Relaxed point defects in NiMn2Co3 (Cmmm)

Each is one defect in a periodic cell, named by the atoms that it adds and removes. Nearby atoms may have rearranged, and its site needn't be the most stable one. Unless it was free, the lattice is the bulk crystal's, which may come from another functional.

One interstitial H atom (Co21HMn14Ni7, net moment 88.3 μB), relaxed in r2SCAN with the lattice free:
43
Lattice="-8.069 -0.0223 2.8666 6.0352 -6.0348 2.8672 6.0688 6.0685 2.8676" pbc="T T T"
Co -1.961 -0.008 1.402
Co 2.003 0.003 1.4
Ni -4.023 -0.006 2.742
Mn 4.009 -3.997 2.831
Mn -2.012 -2.037 2.835
Mn 2.022 -2.016 2.832
Ni 4.039 0.012 2.842
Mn -2.021 2.018 2.839
Mn 2.04 2.023 2.844
Mn 4.069 4.022 2.853
Ni 0.015 -0.018 2.974
Co 5.978 -4.202 4.27
Co -2.032 -4.074 4.275
Co 2.007 -4.046 4.28
H 7.057 -3.005 4.276
Co 0.004 -1.988 4.281
Co -4.035 -1.941 4.26
Co 4.037 -1.927 4.284
Co 8.136 -1.809 4.282
Co -2.052 -0.008 4.268
Co 2.061 0.01 4.283
Co 6.075 0.021 4.285
Co -4.028 1.929 4.267
Co 4.045 1.943 4.291
Co 8.07 1.941 4.276
Co 0.006 1.991 4.27
Co -1.998 4.048 4.271
Co 2.041 4.076 4.276
Co 6.077 4.152 4.276
Ni -0.005 0.02 5.577
Mn -0.002 -4.026 5.709
Mn -2.03 -2.02 5.707
Mn 2.03 -2.016 5.712
Mn 6.046 -2.006 5.71
Mn -2.013 2.018 5.719
Mn 2.021 2.04 5.716
Mn 6.063 2.054 5.704
Mn 0.015 4.017 5.714
Ni 4.032 0.008 5.81
Ni 8.086 0.046 5.847
Co 1.97 0.011 7.149
Co 6.057 0.018 7.143
Ni 4.027 -0.01 8.439
